Relaxed structures: amorphous SiO2/HfO2 with an oxide layer of 50% Eu and 50% Lu

Each slab has the added oxide between SiO2 below and HfO2 above. Learned potentials melted, quenched and relaxed it. DFT then relaxed only its middle, for up to 12 steps.

A slab (Eu4Hf24Lu4O108Si24), relaxed in r2SCAN:
164
Lattice="10.5 0 0 0 10.5 0 0 0 29" pbc="T T F"
O 2.17 0.05 5.147
O 9.89 1.242 5.106
O 4.675 0.869 5.172
O 7.197 1.579 5.349
O 4.207 8.718 5.508
O 5.341 3.475 5.627
Si 0.76 0.581 5.799
Si 3.661 10.243 5.777
Si 5.706 1.906 5.892
O 4.379 6.017 5.886
O 2.787 3.875 5.988
Si 8.631 1.666 6.099
Si 4.265 4.461 6.341
Si 4.683 7.5 6.499
O 0.191 9.733 6.506
O 1.183 1.843 6.724
O 8.65 3.185 6.688
O 0.354 4.46 6.657
O 6.298 7.531 6.76
Si 1.56 3.396 6.936
O 8.454 5.859 7.063
O 8.646 0.603 7.342
Si 9.352 4.511 7.292
O 3.704 10.429 7.402
O 5.608 1.663 7.509
Si 7.62 7.162 7.647
O 8.622 8.437 7.644
Si 9.533 9.768 7.649
O 3.813 7.754 7.855
O 4.452 4.374 7.965
Si 4.726 0.668 8.432
O 2.054 3.38 8.481
O 9.582 4.357 8.888
Si 3.573 3.425 9.028
O 1.474 7.029 9.114
O 10.255 9.882 9.093
O 7.571 6.539 9.164
Si 2.991 7.676 9.221
O 3.977 1.885 9.264
O 5.485 10.308 9.57
Si 8.544 5.333 9.814
O 2.87 9.086 10.005
O 3.868 6.679 10.157
O 3.596 4.08 10.547
Si 0.657 6.795 10.543
O 9.728 6.077 10.681
Si 10.389 9.765 10.704
O 7.652 4.476 10.788
O 0.372 8.262 11.129
Si 3.282 5.581 11.169
Si 5.368 10.265 11.238
O 1.198 0.131 11.323
O 1.713 5.908 11.418
Si 2.628 9.843 11.445
O 9.16 10.285 11.533
O 3.856 0.411 11.582
O 5.439 8.785 11.824
O 6.368 0.788 11.982
O 10.131 2.866 12.47
O 4.132 5.609 12.533
Lu 8.468 4.343 12.683
O 2.692 8.87 12.754
Eu 4.258 3.323 12.949
Lu 9.82 0.887 13.159
O 7.159 2.889 13.273
O 2.174 3.402 13.271
Lu 4.5 7.648 13.257
Si 6.719 1.363 13.486
Si 0.615 3.408 13.692
O 7.293 5.758 13.699
O 10.368 4.859 13.94
O 7.922 0.486 14.183
O 5.223 1.581 14.18
O 0.246 10.083 14.492
O 0.3 2.28 14.858
O 2.906 7.075 14.863
O 4.454 9.25 14.865
Lu 2.208 9.298 14.861
O 4.237 4.031 15.196
Si 7.189 6.242 15.201
O 5.687 7.07 15.262
O 8.463 7.267 15.496
Eu 0.005 6.268 15.628
Eu 8.985 9.486 15.805
O 2.986 1.157 15.94
Hf 4.603 2.213 16.025
Si 5.299 8.539 16.016
Hf 3.376 5.654 16.103
O 0.903 8.225 16.178
O 1.595 4.811 16.338
O 7.107 5.058 16.326
O 6.394 1.468 16.529
O 6.746 9.107 16.457
Eu 1.059 1.623 16.922
O 4.593 8.446 17.489
O 4.652 5.809 17.688
O 10.287 9.977 17.718
O 4.945 3.198 17.874
O 10.152 3.409 17.885
O 2.327 6.632 17.892
Si 6.739 1.176 18.05
O 10.182 6.508 17.988
O 2.288 10.2 18.111
O 7.918 0.024 18.174
Hf 6.364 4.799 18.162
Hf 1.246 8.433 18.204
O 2.177 3.043 18.31
O 7.106 6.818 18.348
Hf 1.136 4.843 18.397
Hf 6.544 8.742 18.52
O 5.593 0.198 18.718
O 7.326 2.46 18.855
Hf 3.791 6.648 19.431
Hf 3.759 10.03 19.445
Hf 9.124 3.219 19.529
Hf 3.737 3.32 19.513
O 7.902 4.853 19.523
Hf 8.858 6.643 19.515
Hf 9.386 10.095 19.521
O 2.646 8.301 19.745
O 2.584 5.042 19.832
O 8.048 8.556 19.824
O 0.015 8.43 19.918
O 3.828 1.428 19.989
O 10.111 1.427 19.982
O 5.169 4.921 19.993
O 10.349 4.907 20.046
O 5.165 8.372 19.994
O 9.186 3.164 21.648
O 9.18 6.674 21.649
O 9.176 10.174 21.647
O 3.935 3.17 21.652
O 3.928 6.679 21.656
O 3.926 10.177 21.653
O 1.213 3.171 21.841
O 6.463 3.172 21.84
O 1.206 6.673 21.848
O 1.204 10.175 21.847
O 6.454 10.173 21.849
O 6.455 6.675 21.85
Hf 0.092 1.423 22.133
Hf 5.342 1.424 22.136
Hf 0.097 4.919 22.132
Hf 5.346 4.921 22.137
Hf 0.091 8.424 22.134
Hf 5.339 8.425 22.141
Hf 2.679 3.171 23.235
Hf 7.93 3.169 23.232
Hf 2.677 6.674 23.238
Hf 7.93 6.672 23.234
Hf 2.675 10.175 23.238
Hf 7.927 10.172 23.234
O 3.97 1.424 23.61
O 9.22 1.419 23.607
O 3.974 4.923 23.606
O 9.225 4.918 23.6
O 3.969 8.429 23.614
O 9.221 8.424 23.604
O 1.528 1.427 23.662
O 6.78 1.425 23.662
O 1.533 4.921 23.661
O 6.786 4.92 23.662
O 1.528 8.424 23.661
O 6.781 8.423 23.664

A slab (Eu4Hf24Lu4O108Si24), relaxed in r2SCAN:
164
Lattice="10.5 0 0 0 10.5 0 0 0 29" pbc="T T F"
O 2.688 8.373 5.116
O 8.114 7.74 5.213
O 5.634 8.903 5.156
O 8.917 5.226 5.448
O 0.233 7.231 5.437
O 9.83 2.774 5.66
O 2.514 5.866 5.786
Si 4.132 8.754 5.818
O 1.936 1.716 5.936
O 7.098 3.295 5.864
Si 9.237 6.753 5.876
Si 1.753 7.309 5.963
Si 7.04 8.724 5.96
O 4.581 2.198 6.126
O 4.945 4.82 6.106
Si 8.638 3.799 6.161
O 7.721 10.191 6.179
O 3.812 10.216 6.426
O 10.269 0.332 6.532
Si 0.407 1.832 6.488
Si 5.612 3.394 6.53
Si 3.354 1.25 6.637
Si 3.883 5.871 6.681
O 4.424 7.41 6.706
Si 8.854 0.055 7.292
O 9.16 6.843 7.499
O 6.888 8.104 7.481
O 1.863 7.658 7.583
O 8.757 3.938 7.788
O 0.353 2.418 8.026
O 8.46 1.379 8.142
O 5.71 3.415 8.134
O 3.043 1.366 8.206
O 3.432 5.638 8.236
O 9.001 9.326 8.336
Si 8.254 7.881 8.353
Si 9.342 2.672 8.62
Si 2.546 6.866 8.861
Si 5.585 2.919 9.663
O 7.959 7.26 9.748
O 3.597 7.74 9.739
O 6.122 1.354 9.798
Si 3.126 1.544 9.806
O 1.312 6.446 9.834
O 4.002 2.881 10.077
O 9.206 3.013 10.173
O 5.797 9.091 10.252
O 3.898 0.338 10.65
O 1.697 1.595 10.566
Si 5.572 0.131 10.721
O 6.345 3.817 10.771
Si 4.784 7.892 10.835
O 10.293 8.491 10.771
O 9.12 0.551 10.974
Si 0.6 7.084 11.151
O 5.583 6.545 11.294
Si 9.12 2.095 11.486
Si 9.751 9.717 11.68
Eu 7.902 7.085 11.801
O 10.04 6.108 11.881
Si 1.248 1.391 12.113
O 1.766 7.495 12.17
O 5.91 0.263 12.287
Si 6.85 3.767 12.324
O 4.277 8.361 12.303
O 7.834 2.444 12.394
O 10.483 2.402 12.356
O 0.588 10.38 12.395
O 8.648 9.148 12.691
O 7.681 5.056 12.817
Lu 3.87 10.289 13.135
O 2.383 1.378 13.226
O 5.578 3.66 13.367
Lu 4.992 6.294 13.373
O 6.551 7.754 13.723
Si 2.045 7.533 13.782
Eu 9.927 5.165 14.057
O 3.096 6.354 14.101
O 2.559 9.02 14.215
Eu 7.195 10.271 14.253
O 0.563 7.326 14.45
O 4.878 0.649 14.743
Eu 0.845 10.417 14.87
O 9.187 0.336 15.013
Hf 5.437 2.498 15.062
O 9.402 3.408 15.093
O 8.654 6.813 15.068
Si 7.098 7.272 15.181
O 7.161 1.84 15.454
O 6.157 6.01 15.553
O 6.977 8.657 16.039
O 0.693 1.552 16.243
Hf 9.129 1.962 16.262
O 0.449 5.569 16.383
Hf 10.195 7.316 16.413
O 5.094 3.688 16.559
O 0.835 8.963 16.555
Hf 6.267 5.007 17.434
O 7.844 3.82 17.71
O 8.525 7.155 17.756
O 8.101 10.4 17.842
O 3.009 0 17.946
O 3.037 7.12 17.975
O 2.527 3.462 18.114
O 5.914 6.958 18.131
Hf 7.09 8.664 18.132
Lu 1.494 1.605 18.171
Lu 1.627 5.37 18.179
Hf 1.857 8.857 18.316
O 9.874 2.075 18.398
O 0.464 7.33 18.534
O 5.175 4.918 19.113
O 0.534 10.231 19.073
O 5.13 1.848 19.151
O 5.482 9.142 19.25
O 10.356 4.933 19.307
Hf 8.857 3.562 19.416
Hf 4.318 6.941 19.449
Hf 9.158 0.219 19.456
Hf 3.937 3.396 19.532
Hf 4.233 0.171 19.567
Hf 9.346 6.737 19.58
O 8.323 8.716 19.905
O 7.951 5.34 20.039
O 2.89 5.373 20.036
O 2.965 8.738 20.047
O 2.722 1.697 20.089
O 8.074 1.799 20.119
O 4.069 0.015 21.667
O 9.319 0.017 21.666
O 4.064 3.525 21.665
O 9.316 3.517 21.667
O 4.071 7.017 21.665
O 9.319 7.02 21.664
O 1.543 0.019 21.862
O 6.793 0.018 21.858
O 1.54 3.518 21.862
O 6.79 3.519 21.861
O 1.546 7.02 21.856
O 6.795 7.02 21.864
Hf 2.658 5.269 22.149
Hf 2.656 1.769 22.151
Hf 7.907 1.769 22.151
Hf 7.907 5.269 22.15
Hf 2.662 8.77 22.15
Hf 7.911 8.769 22.151
Hf 5.327 0.017 23.249
Hf 5.319 3.519 23.248
Hf 0.076 7.018 23.246
Hf 0.074 0.016 23.25
Hf 0.07 3.517 23.25
Hf 5.324 7.018 23.25
O 4.03 1.774 23.619
O 9.279 1.769 23.623
O 4.027 5.272 23.625
O 9.28 5.272 23.621
O 4.035 8.768 23.625
O 9.285 8.77 23.624
O 1.219 1.767 23.678
O 6.47 1.767 23.674
O 1.22 5.269 23.672
O 6.469 5.267 23.675
O 1.226 8.767 23.673
O 6.476 8.77 23.676

A slab (Eu4Hf24Lu4O108Si24), relaxed in r2SCAN:
164
Lattice="10.5 0 0 0 10.5 0 0 0 29" pbc="T T F"
O 8.064 9.692 5.053
O 6.904 7.275 5.294
O 8.141 2.042 5.494
O 1.685 6.778 5.564
O 9.667 7.594 5.569
O 1.143 9.414 5.558
O 4.306 6.373 5.691
Si 8.178 8.204 5.758
O 1.596 1.596 5.872
O 2.412 4.269 5.932
Si 8.206 0.493 6.048
Si 0.683 7.931 6.092
O 10.346 3.455 6.247
Si 2.838 5.842 6.218
Si 5.647 7.048 6.347
Si 0.858 0.258 6.44
Si 1.409 3.101 6.505
O 9.749 0.4 6.562
Si 8.802 3.103 6.571
O 8.108 4.556 6.746
O 6.993 0.261 7.143
O 5.395 8.51 7.076
O 7.948 8.412 7.379
O 6.148 6.028 7.495
O 0.767 7.976 7.722
O 2.857 6.079 7.812
Si 6.639 9.309 7.811
O 8.52 2.298 7.967
O 1.36 10.481 7.963
O 1.627 2.932 8.092
Si 7.375 5.182 8.063
Si 0.899 9.18 8.813
O 6.852 3.969 8.997
O 8.366 5.985 9.039
Si 7.606 2.57 9.271
O 3.625 4.277 9.35
O 6.32 9.256 9.348
Si 2.645 3 9.397
Si 3.282 5.865 9.35
O 9.865 9.351 9.479
O 6.397 1.559 9.593
O 3.731 1.809 9.755
O 4.619 6.705 9.767
O 1.897 8.926 10.034
O 8.611 2.635 10.542
O 2.202 6.149 10.54
Si 5.119 1.662 10.613
Si 8.163 6.084 10.644
O 1.688 3.141 10.697
Si 9.15 9.046 10.873
Si 6.22 9.529 10.906
O 8.496 7.591 10.976
O 0.587 0.757 11.065
O 6.653 5.805 11.199
O 5.116 0.146 11.268
Si 5.282 6.683 11.255
O 7.773 9.949 11.324
O 9.183 5.069 11.378
Si 1.093 2.075 11.736
O 5.755 8.195 11.684
O 5.442 2.675 11.826
Si 9.02 3.53 11.81
Lu 1.583 9.591 11.904
Si 2.484 6.265 12.169
O 10.057 9.086 12.211
O 4.149 6.177 12.28
O 10.382 2.903 12.535
O 2.283 1.467 12.758
O 2.005 7.693 12.866
O 8.004 3.386 13.039
O 1.702 5.192 13.058
Hf 6.095 2.808 13.714
Eu 8.429 9.865 13.712
O 10.162 0.591 14.22
O 4.602 1.446 14.23
Si 2.993 1.491 14.219
O 7.318 1.201 14.307
O 4.915 4.181 14.499
Lu 9.393 2.517 14.686
O 9.107 6.288 14.827
Eu 0.93 6.378 14.763
O 2.603 2.863 15.065
O 2.352 0.386 15.235
Si 3.599 4.162 15.442
O 7.584 3.45 15.562
O 2.729 5.446 15.738
O 8.483 9.647 15.831
Lu 0.139 10.128 16.035
O 10.261 4.155 16.139
Hf 8.44 5.162 16.195
O 0.492 8.103 16.484
Eu 7.175 0.881 16.559
O 9.567 1.436 16.773
O 4.159 3.536 16.909
Lu 3.109 1.435 16.992
O 4.943 0.454 17.291
O 6.959 5.603 17.599
O 1.54 0.178 17.831
O 9.465 5.909 17.897
O 1.535 2.753 18.114
Hf 0.391 4.518 18.112
O 6.585 2.726 18.201
Hf 5.424 4.381 18.227
O 1.455 6.232 18.262
Hf 10.46 7.649 18.314
O 7.052 9.967 18.37
Hf 10.322 1.365 18.595
O 9.97 9.746 18.71
O 9.421 3.288 18.928
O 5.104 6.371 18.924
Hf 5.174 10.292 19.127
O 3.685 8.909 19.339
O 3.524 1.103 19.439
Hf 6.993 6.557 19.514
O 8.706 7.691 19.5
O 3.932 4.211 19.626
Eu 3.058 6.546 19.731
Hf 2.044 9.959 19.674
Hf 7.663 2.704 19.829
Hf 2.527 2.9 19.903
Hf 8.196 9.615 19.873
O 8.835 1.074 19.964
O 1.15 8.175 20.113
O 1.179 4.443 20.193
O 6.699 4.593 20.159
O 6.239 1.113 20.331
O 1.08 1.215 20.311
O 6.342 8.369 20.287
O 2.283 2.894 21.893
O 7.538 2.891 21.901
O 2.287 6.39 21.893
O 7.538 6.385 21.898
O 2.283 9.888 21.892
O 7.532 9.894 21.9
O 5.008 2.89 22.086
O 10.258 2.895 22.097
O 5.011 6.391 22.094
O 10.259 6.394 22.09
O 5.006 9.893 22.095
O 10.252 9.891 22.084
Hf 0.868 1.141 22.373
Hf 6.123 1.143 22.384
Hf 0.873 4.645 22.378
Hf 6.125 4.64 22.381
Hf 0.872 8.144 22.374
Hf 6.121 8.142 22.381
Hf 3.535 2.89 23.477
Hf 8.786 2.892 23.488
Hf 3.535 6.39 23.48
Hf 8.788 6.391 23.482
Hf 3.532 9.89 23.479
Hf 8.786 9.89 23.481
O 2.236 1.141 23.845
O 2.239 8.143 23.849
O 4.677 1.145 23.905
O 7.489 1.145 23.86
O 9.931 1.136 23.901
O 2.237 4.646 23.855
O 4.679 4.636 23.9
O 7.489 4.64 23.859
O 9.933 4.646 23.906
O 4.68 8.14 23.905
O 7.492 8.14 23.851
O 9.934 8.143 23.902

A slab (Eu4Hf24Lu4O108Si24), relaxed in r2SCAN:
164
Lattice="10.5 0 0 0 10.5 0 0 0 29" pbc="T T F"
O 3.106 8.949 5.17
O 0.48 10.253 5.199
O 5.95 8.423 5.321
O 4.925 0.256 5.651
Si 4.584 9.181 5.848
O 8.492 9.428 5.758
O 8.967 1.576 5.899
Si 1.683 9.349 5.893
O 7.892 6.78 5.996
Si 9.61 0.079 6.077
Si 7.364 8.308 6.165
O 0.907 7.991 6.286
O 6.48 2.259 6.413
O 8.209 4.13 6.589
O 10.202 5.732 6.709
Si 8.014 2.541 6.821
Si 5.309 1.259 6.854
Si 8.597 5.654 6.94
O 3.987 2.076 7.223
O 2.145 10.183 7.205
Si 0.682 6.831 7.365
O 4.511 8.769 7.442
O 10.131 0.107 7.635
O 2.105 6.207 7.736
O 7.072 8.589 7.748
O 5.833 0.377 8.117
Si 1.116 0.447 8.198
O 1.533 2.036 8.183
O 8.243 2.182 8.393
Si 3.064 2.583 8.421
Si 5.747 9.278 8.387
O 3.358 4.165 8.489
O 8.265 6.064 8.49
O 0.012 7.313 8.769
Si 2.675 5.5 9.056
Si 9.155 6.9 9.557
O 1.068 0.011 9.766
O 3.63 1.891 9.786
O 3.823 6.391 9.809
O 5.376 8.636 9.838
Si 7.916 1.742 9.89
O 7.504 0.161 10.02
O 2.79 8.694 10.085
O 1.625 4.941 10.164
O 8.45 8.186 10.194
Si 4.096 7.84 10.543
O 6.746 2.669 10.575
O 9.559 5.886 10.726
O 9.222 1.949 10.868
Si 1.868 9.713 10.921
Si 7.839 9.419 11.039
Si 3.463 1.713 11.37
Si 1.864 4.359 11.646
O 2.905 0.24 11.742
O 2.267 2.757 11.815
O 9.075 10.09 11.925
Si 6.315 2.565 12.149
O 6.768 9.044 12.114
O 4.844 1.881 12.177
O 4.124 7.757 12.179
O 1.178 9.042 12.196
Si 9.059 1.195 12.31
Si 9.72 5.536 12.274
O 0.404 4.381 12.401
O 2.887 5.123 12.549
O 8.428 4.687 12.726
O 7.55 1.712 12.866
O 6.045 3.999 12.903
O 9.895 6.753 13.262
O 10.198 1.264 13.411
Si 7.125 5.053 13.59
O 6.414 6.492 13.584
Lu 4.345 5.862 13.728
Lu 2.943 8.954 13.695
Eu 9.954 8.862 13.787
Eu 1.083 2.866 14.245
Eu 6.246 8.93 14.23
O 4.357 10.143 14.608
O 8.177 9.808 14.774
O 1.287 8.656 14.962
O 7.474 4.694 15.126
O 3.527 7.277 15.052
O 4.552 4.564 15.369
O 9.928 2.838 15.55
O 1.311 4.989 15.522
O 2.674 2.309 15.603
O 6.2 1.984 15.685
Eu 8.289 1.323 15.784
Lu 9.38 4.727 16.089
Hf 1.575 6.988 16.078
O 9.936 6.963 16.132
Lu 4.247 0.904 16.392
O 6.028 8.417 16.469
Hf 6.124 3.808 16.554
Hf 3.048 3.982 16.685
O 3.092 8.981 17.216
O 2.919 6.016 17.311
Hf 4.438 7.522 17.333
O 8.023 3.535 17.398
O 4.575 2.911 17.468
O 8.536 0.194 17.689
O 5.558 5.558 17.659
Si 9.737 7.054 17.788
O 5.631 0.285 17.959
O 9.375 5.495 18.075
Hf 7.022 9.246 18.116
O 2.383 0.842 18.231
O 0.824 7.285 18.162
O 8.633 8.046 18.298
O 2.094 3.834 18.476
O 5.755 7.838 18.948
Hf 2.376 9.41 19.119
O 10.282 2.326 19.337
Hf 8.928 3.888 19.324
O 3.161 7.532 19.333
Hf 2.088 5.795 19.428
Hf 9.145 0.687 19.536
Hf 2.102 2.145 19.626
O 7.563 2.209 19.648
Hf 5.66 5.953 19.619
Hf 5.628 1.336 19.659
O 0.432 10.11 19.928
O 3.995 2.35 20.008
O 7.308 4.927 20.024
O 3.901 5.08 20.044
O 7.305 10.13 19.995
O 0.329 4.886 20.085
O 3.902 10.148 20.073
O 2.098 0.941 21.658
O 5.599 0.941 21.661
O 9.099 0.942 21.661
O 2.1 6.193 21.667
O 5.599 6.189 21.664
O 9.103 6.193 21.664
O 2.103 3.666 21.856
O 5.601 3.662 21.858
O 9.102 3.666 21.861
O 2.102 8.914 21.859
O 5.603 8.912 21.856
O 9.101 8.914 21.858
Hf 0.352 4.781 22.149
Hf 3.852 4.779 22.147
Hf 7.352 4.778 22.146
Hf 0.351 10.029 22.142
Hf 3.853 10.027 22.141
Hf 7.353 10.029 22.145
Hf 2.102 2.191 23.244
Hf 5.601 2.19 23.247
Hf 9.102 2.191 23.247
Hf 5.601 7.441 23.248
Hf 9.101 7.442 23.249
Hf 2.101 7.443 23.252
O 0.351 0.896 23.614
O 3.851 0.895 23.612
O 7.352 0.895 23.619
O 0.35 6.147 23.623
O 3.853 6.146 23.62
O 7.352 6.146 23.617
O 0.354 3.336 23.671
O 3.851 3.337 23.672
O 7.35 3.336 23.673
O 0.351 8.589 23.671
O 3.853 8.588 23.672
O 7.35 8.587 23.672

A slab (Eu4Hf24Lu4O108Si24), relaxed in r2SCAN:
164
Lattice="10.5 0 0 0 10.5 0 0 0 29" pbc="T T F"
O 5.563 3.87 5.084
O 8.309 4.967 5.098
O 2.836 3.386 5.318
O 0.028 6.51 5.358
O 0.514 9.245 5.474
O 0.252 3.848 5.582
O 1.137 1.319 5.776
Si 7.028 4.199 5.786
Si 9.777 5.136 5.82
O 6.629 0.207 5.979
O 9.182 0.542 5.997
O 7.637 2.713 5.994
Si 4.324 3.213 5.96
O 4.456 1.588 6.089
Si 1.472 2.885 6.055
O 4.326 9.26 6.138
Si 0.607 7.782 6.188
Si 0.201 0.11 6.309
Si 5.103 0.162 6.53
Si 7.81 1.194 6.494
O 2.194 7.564 6.506
O 6.644 5.121 7.081
Si 3.623 8.075 7.077
O 4.559 6.758 7.29
O 4.365 4.037 7.383
O 9.522 5.233 7.407
O 10.154 7.907 7.511
O 1.792 2.909 7.646
Si 5.218 5.362 7.849
O 0.399 10.289 7.93
O 5.194 0.178 8.138
O 7.838 1.337 8.096
O 3.38 8.829 8.502
Si 2.691 3.898 8.584
O 2.207 5.424 8.579
Si 10.381 8.952 8.743
O 9.282 3.376 9.045
Si 9.221 5.011 8.999
Si 4.276 9.986 9.271
Si 8.32 2.151 9.399
O 5.125 5.268 9.404
O 1.077 8.024 9.48
O 7.916 5.572 9.711
Si 1.367 6.425 9.729
O 10.495 5.605 9.814
O 9.127 8.954 9.753
O 3.203 3.143 9.865
O 3.348 0.551 10.04
O 6.954 2.697 10.1
O 5.44 9.502 10.276
O 9.117 1.228 10.455
Si 3.427 1.905 10.968
Lu 6.291 5.689 11.015
O 2.316 6.226 10.977
O 7.161 7.795 11.34
Si 8.718 8.489 11.301
O 4.696 7.326 11.38
O 4.94 2.056 11.61
Si 6.45 2.617 11.635
Si 5.692 8.59 11.561
Si 8.858 0.849 12.017
O 2.393 1.929 12.138
O 9.87 7.734 12.064
O 8.309 9.85 12.065
Si 3.349 6.633 12.169
O 6.521 4.049 12.371
O 7.552 1.761 12.491
O 4.148 5.318 12.626
O 5.441 9.308 12.925
O 10.024 1.182 13.022
O 2.581 7.632 13.131
Lu 0.579 8.006 13.796
Lu 1.519 1.41 13.963
O 0.476 3.431 14.067
Eu 4.8 4.015 14.272
O 3.714 0.359 14.381
Eu 8.749 2.958 14.351
Si 5.023 9.859 14.405
O 0.638 6.143 14.733
O 6.356 0.105 14.915
O 2.724 4.374 15.038
Si 1.098 4.616 14.979
O 0.969 9.971 14.989
O 9.389 8.208 15.221
O 6.626 2.863 15.382
O 8.441 4.913 15.456
O 5.596 5.521 15.535
O 4.474 8.755 15.453
O 8.824 1.233 15.71
O 2.304 1.768 15.959
Hf 9.724 9.875 16.114
Hf 3.116 10.357 16.395
O 0.652 4.352 16.535
Hf 6.843 1.089 16.558
Hf 6.923 4.448 16.689
Eu 9.825 6.333 16.793
Eu 4.312 6.925 16.944
Hf 2.61 3.464 17.017
O 4.92 0.329 17.238
O 4.58 3.432 17.219
O 2.644 8.553 17.25
O 8.004 10.146 17.502
O 2.761 5.429 17.744
O 10.25 8.799 17.705
O 8.596 4.836 17.966
O 1.743 0.3 18.089
O 7.027 2.68 18.066
O 5.864 5.523 18.162
O 1.842 3.071 18.825
O 5.165 7.924 18.826
Hf 1.612 8.781 18.941
O 8.058 7.424 19.009
O 1.021 6.905 19.058
O 9.814 1.852 19.199
Hf 5.157 3.439 19.189
Hf 8.7 9.277 19.184
Hf 8.734 3.535 19.407
Lu 5.038 10.261 19.375
O 4.407 1.762 19.501
Hf 1.79 5.151 19.526
Hf 1.142 1.359 19.617
Hf 6.351 6.669 19.657
O 3.189 9.523 20.036
O 0.083 9.807 20.028
O 6.931 4.338 20.118
O 10.437 4.422 20.068
O 3.673 4.579 20.094
O 6.999 9.764 20.064
O 1.736 0.604 21.672
O 5.241 0.602 21.671
O 8.739 0.605 21.672
O 1.745 5.854 21.685
O 5.244 5.853 21.685
O 8.747 5.859 21.691
O 1.74 3.327 21.877
O 5.243 3.326 21.874
O 8.742 3.331 21.88
O 1.745 8.574 21.869
O 5.243 8.572 21.87
O 8.744 8.577 21.878
Hf 3.492 4.442 22.166
Hf 6.992 4.445 22.171
Hf 10.493 4.445 22.173
Hf 3.493 9.691 22.152
Hf 6.992 9.69 22.156
Hf 10.494 9.693 22.154
Hf 1.739 1.852 23.26
Hf 5.241 1.852 23.259
Hf 8.74 1.852 23.261
Hf 1.746 7.108 23.267
Hf 5.243 7.106 23.268
Hf 8.746 7.109 23.274
O 3.491 0.559 23.623
O 6.989 0.558 23.628
O 10.488 0.558 23.629
O 0.001 5.812 23.649
O 3.496 5.811 23.64
O 6.994 5.811 23.646
O 3.49 3 23.689
O 6.989 3 23.693
O 10.49 2.999 23.694
O 3.494 8.256 23.688
O 6.992 8.254 23.689
O 10.498 8.255 23.687

A slab (Eu4Hf24Lu4O108Si24), relaxed in r2SCAN:
164
Lattice="10.5 0 0 0 10.5 0 0 0 29" pbc="T T F"
O 8.124 0.929 5.122
O 9.106 3.44 5.323
O 7.974 6.078 5.266
O 7.489 8.835 5.339
O 5.513 0.102 5.435
O 0.269 1.223 5.394
Si 9.298 1.867 5.76
Si 7.098 10.354 5.784
O 2.879 0.58 5.934
O 4.642 2.486 6.027
Si 8.251 4.642 6.045
Si 7.268 7.373 6.02
O 5.643 7.14 6.059
O 6.774 4.021 6.245
O 1.047 9.253 6.199
Si 1.318 0.357 6.315
Si 4.408 0.924 6.319
O 4.247 4.987 6.282
O 2.831 7.26 6.378
Si 5.257 3.793 6.713
Si 4.265 6.544 6.702
Si 1.547 7.996 7.105
O 7.22 0.104 7.396
O 9.171 1.807 7.38
O 9.016 5.047 7.434
O 0.276 7.023 7.388
O 8.074 7.434 7.453
O 4.71 0.629 7.909
O 1.049 0.831 7.852
Si 9.333 6.546 8.008
O 5.75 8.758 8.212
O 5.366 3.629 8.326
O 4.401 6.579 8.324
Si 6.03 10.327 8.45
Si 10.263 1.562 8.533
O 2.059 8.61 8.513
O 2.837 3.448 8.886
O 0.228 3.022 9.085
Si 4.977 7.781 9.212
O 9.476 0.578 9.592
Si 4.406 3.541 9.603
O 9.3 6.638 9.623
O 6.764 0.169 9.858
Si 1.596 3.193 9.928
O 6.117 7.148 10.121
Si 2.302 8.576 10.101
O 3.921 8.489 10.206
O 4.466 2.213 10.521
Si 8.258 0.024 10.58
O 5.123 4.717 10.567
O 1.693 9.892 10.738
O 8.388 8.858 10.805
O 1.489 1.902 10.902
O 1.62 7.356 10.928
O 1.743 4.412 10.99
Si 8.696 7.287 10.975
Si 5.922 5.982 11.198
O 7.582 6.122 11.616
Si 1.765 0.586 11.81
O 8.474 0.812 11.962
Si 4.565 1.598 12.04
O 9.804 7.149 12.204
O 3.25 0.711 12.38
O 5.824 0.726 12.432
O 10.062 3.95 12.362
Si 0.974 7.262 12.419
Si 1.129 4.321 12.499
O 5.052 6.43 12.467
O 0.653 0.443 12.961
O 4.686 2.857 13.096
O 1.298 5.825 13.114
Lu 9.678 1.984 13.174
O 1.431 8.378 13.455
O 1.763 3.308 13.559
Eu 8.617 5.213 13.592
O 8.059 3.157 13.883
Lu 6.468 1.847 14.05
Si 5.304 6.689 14.062
O 6.529 5.703 14.433
O 5.617 8.244 14.36
Eu 3.592 3.878 14.689
Lu 0.064 9.644 14.679
O 3.951 6.204 14.86
O 9.462 1.008 15.235
O 8.575 8.765 15.28
O 5.662 3.261 15.505
Eu 2.704 8.113 15.647
O 1.896 10.244 15.707
O 6.064 0.599 15.812
O 8.952 5.487 15.777
O 0.477 7.815 15.866
Hf 6.576 8.979 15.97
O 3.29 2.335 16.356
Lu 6.824 4.952 16.474
Hf 9.207 7.264 16.543
O 7.135 7.217 16.737
O 4.753 8.575 16.89
Hf 5.229 2.043 17.012
Hf 2.027 1.029 17.198
Hf 9.102 1.285 17.17
O 7.606 2.783 17.298
O 0.374 2.316 17.441
O 7.833 10.144 17.604
O 4.937 4.16 17.778
O 3.929 0.299 17.922
O 2.234 8.174 17.942
O 0.273 10.313 17.919
O 7.605 5.181 18.479
O 9.887 7.224 18.603
Hf 4.046 8.589 18.711
O 5.736 1.897 19.109
Hf 0.699 8.88 19.127
O 4.436 6.781 19.188
O 8.691 1.57 19.309
O 2.37 1.705 19.262
Hf 7.494 3.239 19.309
O 7.329 7.998 19.398
Hf 4.238 4.92 19.473
Hf 7.623 9.992 19.544
Eu 0.611 2.989 19.592
Hf 8.343 6.431 19.734
Hf 4.101 0.951 19.814
O 5.52 9.79 20.002
O 2.411 4.302 20.095
O 2.512 9.534 20.081
O 9.212 4.249 20.158
O 9.445 9.419 20.184
O 5.94 4.25 20.265
O 0.613 0.441 21.787
O 4.113 0.448 21.784
O 7.613 0.448 21.786
O 0.617 5.691 21.791
O 4.114 5.7 21.788
O 7.613 5.701 21.791
O 0.615 3.165 21.981
O 4.114 3.174 21.984
O 7.617 3.175 21.979
O 0.614 8.415 21.972
O 4.115 8.422 21.986
O 7.613 8.422 21.984
Hf 2.364 4.287 22.273
Hf 5.865 4.291 22.269
Hf 9.367 4.289 22.273
Hf 2.363 9.536 22.265
Hf 5.863 9.539 22.271
Hf 9.365 9.538 22.266
Hf 0.613 1.698 23.372
Hf 4.113 1.7 23.369
Hf 7.614 1.704 23.368
Hf 0.614 6.953 23.37
Hf 4.113 6.951 23.375
Hf 7.613 6.954 23.375
O 2.362 0.406 23.737
O 5.861 0.41 23.74
O 9.363 0.408 23.739
O 2.366 5.658 23.745
O 5.862 5.66 23.743
O 9.364 5.66 23.744
O 2.362 2.847 23.802
O 9.364 2.85 23.799
O 5.866 2.851 23.794
O 2.359 8.1 23.796
O 5.864 8.102 23.803
O 9.367 8.102 23.795
